Ti3TaMo8 (Immm)

The starting structure is a guess, made by putting other elements into another crystal's structure, and relaxing or resizing it with learned potentials.

Method
r2SCAN: meta-GGA DFT (our DFT code), gave the structure
HSE06: hybrid DFT (our DFT code), at the r2SCAN geometry
PBEsol: plane-wave DFT (our DFT code), relaxed for itself
PET-OMat-S: machine-learned potential, relaxed for itself

Computing times, on virtual CPUs of a shared AMD EPYC server
Method | k-points | One run
r2SCAN (our DFT code) | 8×8×8 | 2.1 min on 2 CPUs
r2SCAN (VASP) | 8×8×8 | not given
PBEsol (our DFT code) | 8×8×8 | 1.7 min on 1 CPU
r2SCAN+SOC (our DFT code) | 8×8×8 | 3.5 min on 6 CPUs
HSE06 (our DFT code) | 8×8×8 | 1.8 min on 16 CPUs
PET-OMat-S | n/a | under 1 s on 1 CPU
PBEsol+DMFT (w2dynamics) | 8×8×8 | not given
One run is the wall time to compute the 12-atom cell from scratch, at fixed geometry with those k-points, plus any analysis of its bands, orbitals and charges, which differs between methods. DMFT's k-points and times are for primitive cells, which can have fewer atoms, and one run covers its bands and all the iterations of its loop.

HSE06 tends to make a metal's bands too wide and its moments too large, so a GGA is often nearer to measurement. The density of states is a broadened average over interpolated bands, and can be 20% or more from the value at the Fermi level itself.

Structure
The crystal is orthorhombic (Immm). Its primitive cell in extended XYZ format, in Å:
12
Lattice="-2.2227 4.4519 4.8058 2.2227 -4.4519 4.8058 2.2227 4.4519 -4.8058" pbc="T T T"
Ti 0 0 0
Ti 0 2.24 4.806
Ti 2.223 2.212 0
Mo 0 0 3.142
Mo 0 0 6.47
Mo 2.223 0 1.653
Mo 0 4.452 3.152
Mo 0 2.227 1.669
Mo 2.223 2.225 3.137
Mo 0 6.677 1.669
Mo 2.223 -2.225 3.137
Ta 0 4.452 0

Properties
Property | r2SCAN | HSE06 | PBEsol | PET-OMat-S
Formation energy (eV/atom) | −0.165 | n/a | −0.172 | −0.155
Volume per atom (Å³) | 15.85 | n/a | 15.49 | 16.00
Bulk modulus (GPa) | n/a | n/a | 222 | 203
Density of states within 0.4 eV of E_F (states/eV per atom) | 0.74 | 0.61 | 0.75 | n/a
Shear modulus (GPa) | n/a | n/a | 99 | 70
Debye temperature from elasticity (K) | n/a | n/a | 426 | 363
Highest phonon at Γ (cm⁻¹) | n/a | n/a | 266 | 257

It has no band gap in r2SCAN, and the states at the Fermi level are mainly Mo d and Ti d. It has none in HSE06 either. Dynamical mean-field theory (PBEsol+DMFT in w2dynamics; U = 3.2 eV and J = 0.53 eV on Mo d; U = 3.7 eV and J = 0.57 eV on Ti d) describes the paramagnet at 600 K. Such results depend on U and J. The paramagnet is a Fermi liquid. It has a mass enhancement of 1.1 and no large unscreened d moment.

Stability
At 0 K, PBEsol finds no imaginary vibration at the zone centre.